Relaxed crystal structures

Nb5Ga2Sb (I4/mcm), relaxed in r2SCAN:
{"group": "I4/mcm", "cell": {"a": 6.801, "c": 12.215}, "sites": [["Nb", "4c", 0, 0, 0], ["Nb", "16l", 0.1632, 0.6632, 0.148], ["Ga", "8h", 0.3681, 0.8681, 0], ["Sb", "4a", 0, 0, 0.25]]}

Nb4GaC2 (Cmcm), relaxed in r2SCAN:
{"group": "Cmcm", "cell": {"a": 3.301, "b": 10.566, "c": 11.196}, "sites": [["Nb", "4a", 0, 0, 0], ["Nb", "4c", 0, 0.4182, 0.25], ["Nb", "8f", 0, 0.2628, 0.6077], ["Ga", "4c", 0, 0.1067, 0.25], ["C", "8f", 0, 0.3638, 0.0615]]}

Nb4GaC2 (P63/mmc), relaxed in r2SCAN:
{"group": "P6_3/mmc", "cell": {"a": 3.13, "c": 23.573}, "sites": [["Nb", "4f", "1/3", "2/3", 0.053], ["Nb", "4f", "2/3", "1/3", 0.1581], ["C", "4e", 0, 0, 0.1051], ["Ga", "2c", "1/3", "2/3", 0.25]]}

Nb5GaSb2 (I4/mcm), relaxed in r2SCAN:
{"group": "I4/mcm", "cell": {"a": 10.588, "c": 5.213}, "sites": [["Nb", "4b", 0, 0.5, 0.25], ["Nb", "16k", 0.0722, 0.2199, 0], ["Ga", "4a", 0, 0, 0.25], ["Sb", "8h", 0.1685, 0.6685, 0]]}
